Relaxed structures: Fm-3m CaF2(110) on Pnma SrTa2O6(001)

4 cells of CaF2(110) on 1 of SrTa2O6(001), with [1-10] along [010]; the film is strained by +1.4% and −0.7% in the plane and −0.1% along its normal. The learned potential PET-MAD placed the film on the substrate, for up to three pairs of terminations. DFT then relaxed up to 6 Å on each side of the interface, with the rest of the substrate held and the rest of the film rigid, and the same atoms of each slab alone.

The interface (40 Ca, 80 F, 84 O, 14 Sr and 28 Ta atoms), relaxed in r2SCAN+rVV10:
246
Lattice="7.6219 0 0 0 11.0044 0 0 0 51.2" pbc="T T F"
O 3.934 0.218 6.725
O 7.494 0.217 6.725
O 1.905 9.257 7.036
O 3.982 3.354 7.174
O 7.449 3.351 7.171
O 5.716 9.223 7.561
Ta 0.06 9.558 7.694
Ta 3.753 9.558 7.695
Sr 1.907 5.902 7.878
Ta 3.825 1.732 7.952
Ta 7.607 1.731 7.952
O 1.904 1.527 8.06
Sr 5.717 4.84 8.16
O 5.715 1.452 8.521
O 0.263 7.701 8.514
O 3.546 7.703 8.514
O 0.224 10.488 9.237
O 3.588 10.488 9.237
O 0.261 5.182 9.422
O 3.55 5.183 9.422
O 0.241 2.304 9.919
O 3.566 2.304 9.919
O 5.716 6.854 9.868
Ta 3.864 7.095 10.405
Ta 7.575 7.096 10.405
O 5.717 3.938 10.518
Sr 5.716 10.75 10.488
O 1.906 7.097 10.693
Sr 1.905 0.522 10.807
Ta 0.034 3.92 10.881
Ta 3.782 3.919 10.88
O 4.197 8.655 11.44
O 7.237 8.655 11.439
O 1.906 4.041 11.451
O 4.046 5.788 11.868
O 7.387 5.788 11.867
O 4.075 0.266 12.24
O 7.357 0.266 12.24
O 4.194 3.161 12.683
O 7.239 3.161 12.683
O 1.905 9.575 12.675
O 1.905 1.617 13.282
Sr 1.905 5.937 13.25
Ta 0.03 9.436 13.252
Ta 3.781 9.436 13.252
O 5.716 9.388 13.647
Ta 3.841 1.568 13.677
Ta 7.592 1.568 13.677
Sr 5.716 5.067 13.679
O 0.383 7.843 14.246
O 3.428 7.843 14.246
O 5.716 1.429 14.254
O 0.264 10.739 14.688
O 3.547 10.739 14.688
O 0.264 5.237 15.044
O 3.547 5.237 15.044
O 0.383 2.341 15.487
O 3.428 2.341 15.487
O 5.716 6.931 15.479
O 5.716 3.886 16.086
Ta 3.841 7.07 16.056
Ta 7.592 7.07 16.056
Sr 5.716 10.569 16.054
Sr 1.905 0.435 16.483
Ta 0.03 3.934 16.481
Ta 3.781 3.934 16.481
O 1.905 7.119 16.451
O 4.194 8.664 17.05
O 7.239 8.664 17.05
O 1.905 4.073 17.058
O 4.075 5.768 17.493
O 7.357 5.768 17.493
O 4.075 0.266 17.849
O 7.357 0.266 17.849
O 4.194 3.161 18.291
O 7.239 3.161 18.291
O 1.905 9.575 18.283
O 1.905 1.617 18.89
Sr 1.905 5.937 18.858
Ta 0.03 9.436 18.86
Ta 3.781 9.436 18.86
Ta 3.841 1.568 19.285
Ta 7.592 1.568 19.285
Sr 5.716 5.067 19.287
O 5.716 9.388 19.255
O 5.716 1.429 19.862
O 0.383 7.843 19.854
O 3.428 7.843 19.854
O 0.264 10.739 20.297
O 3.547 10.739 20.297
O 0.267 5.221 20.667
O 3.548 5.22 20.687
O 0.377 2.357 21.084
O 3.444 2.359 21.102
O 5.705 6.887 21.1
Ta 3.795 7.007 21.642
Ta 7.583 7.002 21.624
Sr 5.732 10.575 21.63
O 5.715 3.862 21.746
Sr 1.919 0.505 22.025
O 1.894 7.112 22.079
Ta 0 3.9 22.178
Ta 3.791 3.909 22.195
O 4.22 8.653 22.575
O 7.222 8.666 22.56
O 1.909 4.069 22.703
O 7.344 5.747 23.114
O 4.044 5.762 23.147
O 4.116 0.328 23.447
O 7.403 0.313 23.469
O 1.926 9.669 23.792
O 7.397 2.942 23.866
O 4.129 3.028 23.936
Ta 0.098 9.336 24.354
Ta 3.804 9.347 24.379
Sr 1.809 5.946 24.589
O 5.727 9.216 24.783
Ta 0.03 1.409 24.971
Ta 3.933 1.424 24.957
O 1.98 1.726 25.006
Sr 5.658 6.354 24.963
O 0.326 7.774 25.25
O 3.329 7.856 25.33
O 5.803 1.557 25.628
F 7.103 4.733 25.904
O 0.232 10.594 25.912
O 3.603 10.636 25.862
F 4.053 4.712 26.416
F 3.814 2.132 27.026
F 0.323 2.301 27.019
F 1.514 5.819 27.031
Ca 5.84 3.485 27.114
F 5.325 7.149 27.149
Ca 2.316 9.083 27.217
Ca 6.11 9.234 27.205
Ca 2.185 3.734 27.3
F 0.375 8.549 27.994
F 4.224 9.522 28.287
F 6.202 4.916 28.872
F 2.107 10.664 28.929
F 6.003 2.26 29.011
Ca 0.498 6.528 29.021
F 6.294 10.663 28.996
Ca 4.16 0.766 29.057
F 2.27 2.329 29.101
F 2.561 4.941 29.14
Ca 4.367 6.477 29.105
F 2.488 7.695 29.079
Ca 0.38 1.036 29.163
F 6.196 7.612 29.484
F 0.456 5.099 30.922
F 4.248 2.309 30.965
F 0.414 2.378 30.992
Ca 2.389 3.72 31.037
Ca 6.159 3.727 30.976
F 4.34 5.094 31.012
F 0.554 7.862 31.038
Ca 2.373 9.192 30.953
Ca 6.194 9.204 31.006
F 0.46 10.641 31.014
F 4.254 10.604 30.975
F 4.228 7.862 31.073
Ca 0.467 0.971 32.91
Ca 4.278 0.971 32.91
F 2.373 2.346 32.91
F 6.184 2.346 32.91
F 2.373 5.097 32.91
F 6.184 5.097 32.91
Ca 0.467 6.473 32.91
Ca 4.278 6.473 32.91
F 2.373 7.848 32.91
F 6.184 7.848 32.91
F 2.373 10.599 32.91
F 6.184 10.599 32.91
F 0.467 2.346 34.827
F 4.278 2.346 34.827
Ca 2.373 3.722 34.827
Ca 6.184 3.722 34.827
F 0.467 5.097 34.827
F 4.278 5.097 34.827
F 0.467 7.848 34.827
F 4.278 7.848 34.827
Ca 2.373 9.224 34.827
Ca 6.184 9.224 34.827
F 0.467 10.599 34.827
F 4.278 10.599 34.827
Ca 0.467 0.971 36.743
Ca 4.278 0.971 36.743
F 2.373 2.346 36.743
F 6.184 2.346 36.743
F 2.373 5.097 36.743
F 6.184 5.097 36.743
Ca 0.467 6.473 36.743
Ca 4.278 6.473 36.743
F 2.373 7.848 36.743
F 6.184 7.848 36.743
F 2.373 10.599 36.743
F 6.184 10.599 36.743
F 0.467 2.346 38.659
F 4.278 2.346 38.659
Ca 2.373 3.722 38.659
Ca 6.184 3.722 38.659
F 0.467 5.097 38.659
F 4.278 5.097 38.659
F 0.467 7.848 38.659
F 4.278 7.848 38.659
Ca 2.373 9.224 38.659
Ca 6.184 9.224 38.659
F 0.467 10.599 38.659
F 4.278 10.599 38.659
Ca 0.468 0.97 40.549
Ca 4.279 0.97 40.549
Ca 0.468 6.472 40.549
Ca 4.279 6.472 40.549
F 2.374 2.349 40.585
F 6.185 2.349 40.585
F 2.374 5.094 40.586
F 6.185 5.094 40.586
F 2.374 7.851 40.585
F 6.185 7.851 40.585
F 2.374 10.596 40.586
F 6.185 10.596 40.586
F 0.47 2.352 42.465
F 4.281 2.352 42.465
F 0.469 5.09 42.465
F 4.28 5.09 42.465
F 0.47 7.854 42.465
F 4.281 7.854 42.465
F 0.469 10.592 42.465
F 4.28 10.592 42.465
Ca 2.374 3.721 42.575
Ca 6.185 3.721 42.575
Ca 2.374 9.223 42.575
Ca 6.185 9.223 42.575
Ca 0.47 0.969 44.233
Ca 4.281 0.969 44.233
Ca 0.47 6.471 44.233
Ca 4.281 6.471 44.233
F 2.376 2.268 44.42
F 6.187 2.268 44.42
F 2.376 5.173 44.427
F 6.187 5.173 44.427
F 2.376 7.77 44.42
F 6.187 7.77 44.42
F 2.376 10.675 44.427
F 6.187 10.675 44.427

The strained slab of Fm-3m CaF2(110) alone (40 Ca and 80 F atoms), relaxed in r2SCAN+rVV10:
120
Lattice="7.6219 0 0 0 11.0044 0 0 0 30.72" pbc="T T F"
F 0.487 2.414 6.738
F 4.298 2.414 6.738
F 0.487 5.022 6.739
F 4.298 5.022 6.739
F 0.487 7.916 6.738
F 4.298 7.916 6.738
F 0.487 10.524 6.739
F 4.298 10.524 6.739
Ca 2.393 3.718 6.911
Ca 6.203 3.718 6.911
Ca 2.393 9.22 6.911
Ca 6.203 9.22 6.911
Ca 0.487 0.967 8.58
Ca 4.298 0.967 8.58
Ca 0.487 6.469 8.58
Ca 4.298 6.469 8.58
F 2.392 2.337 8.684
F 6.203 2.337 8.684
F 2.392 5.099 8.684
F 6.203 5.099 8.684
F 2.392 7.839 8.684
F 6.203 7.839 8.684
F 2.392 10.602 8.684
F 6.203 10.602 8.684
F 0.486 2.34 10.566
F 4.297 2.34 10.566
Ca 2.392 3.718 10.601
Ca 6.202 3.718 10.601
F 0.486 5.097 10.566
F 4.297 5.097 10.566
F 0.486 7.842 10.566
F 4.297 7.842 10.566
Ca 2.392 9.22 10.601
Ca 6.202 9.22 10.601
F 0.486 10.599 10.566
F 4.297 10.599 10.566
Ca 0.485 0.967 12.486
Ca 4.296 0.967 12.486
F 2.391 2.342 12.486
F 6.202 2.342 12.486
F 2.391 5.094 12.486
F 6.202 5.094 12.486
Ca 0.485 6.469 12.486
Ca 4.296 6.469 12.486
F 2.391 7.845 12.486
F 6.202 7.845 12.486
F 2.391 10.596 12.486
F 6.202 10.596 12.486
F 0.485 2.342 14.402
F 4.296 2.342 14.402
Ca 2.391 3.718 14.402
Ca 6.202 3.718 14.402
F 0.485 5.094 14.402
F 4.296 5.094 14.402
F 0.485 7.845 14.402
F 4.296 7.845 14.402
Ca 2.391 9.22 14.402
Ca 6.202 9.22 14.402
F 0.485 10.596 14.402
F 4.296 10.596 14.402
Ca 0.485 0.967 16.318
Ca 4.296 0.967 16.318
F 2.391 2.342 16.318
F 6.202 2.342 16.318
F 2.391 5.094 16.318
F 6.202 5.094 16.318
Ca 0.485 6.469 16.318
Ca 4.296 6.469 16.318
F 2.391 7.845 16.318
F 6.202 7.845 16.318
F 2.391 10.596 16.318
F 6.202 10.596 16.318
F 0.485 2.342 18.235
F 4.296 2.342 18.235
Ca 2.391 3.718 18.235
Ca 6.202 3.718 18.235
F 0.485 5.094 18.235
F 4.296 5.094 18.235
F 0.485 7.845 18.235
F 4.296 7.845 18.235
Ca 2.391 9.22 18.235
Ca 6.202 9.22 18.235
F 0.485 10.596 18.235
F 4.296 10.596 18.235
Ca 0.486 0.966 20.124
Ca 4.297 0.966 20.124
Ca 0.486 6.469 20.124
Ca 4.297 6.469 20.124
F 2.392 2.345 20.16
F 6.203 2.345 20.16
F 2.392 5.09 20.161
F 6.203 5.09 20.161
F 2.392 7.847 20.16
F 6.203 7.847 20.16
F 2.392 10.592 20.161
F 6.203 10.592 20.161
F 0.488 2.349 22.04
F 4.299 2.349 22.04
F 0.488 5.087 22.041
F 4.299 5.087 22.041
F 0.488 7.851 22.04
F 4.299 7.851 22.04
F 0.488 10.589 22.041
F 4.299 10.589 22.041
Ca 2.393 3.717 22.15
Ca 6.203 3.717 22.15
Ca 2.393 9.219 22.15
Ca 6.203 9.219 22.15
Ca 0.488 0.966 23.808
Ca 4.299 0.966 23.808
Ca 0.488 6.468 23.808
Ca 4.299 6.468 23.808
F 2.394 2.264 23.996
F 6.205 2.264 23.996
F 2.394 5.169 24.003
F 6.205 5.169 24.003
F 2.394 7.766 23.996
F 6.205 7.766 23.996
F 2.394 10.671 24.003
F 6.205 10.671 24.003
